Relaxed structures: AuSn with Pt on 5 of 10 Au sites and Zn on 5 of 10 Sn sites

The cell and atoms relaxed within their starting symmetry. The learned potential PET-MAD chose the sites of any additives.

The crystal (Au5Pt5Sn5Zn5), relaxed in r2SCAN:
20
Lattice="6.8016 -0.0128 -0.1613 -0.0134 7.0284 -0.0276 -0.5308 -3.5448 8.1929" pbc="T T T"
Au 3.486 3.644 0.03
Sn 2.346 1.066 0.737
Zn 5.657 2.249 0.794
Pt 4.665 -0.053 1.446
Au 1.211 3.512 1.483
Zn 3.658 4.775 2.424
Sn 0.127 5.871 2.455
Pt 5.865 3.488 3.057
Pt 2.495 -0.043 3.201
Sn 4.859 1.076 3.907
Sn 1.32 2.271 4.082
Au 3.812 3.505 4.816
Pt 0.323 -0.071 4.989
Zn 6.183 -2.401 5.454
Sn 2.67 -1.155 5.673
Pt 1.575 3.483 6.447
Au 5.134 -0.043 6.629
Zn 0.666 1.193 7.257
Zn 3.789 2.389 7.254
Au 6.126 3.459 7.809
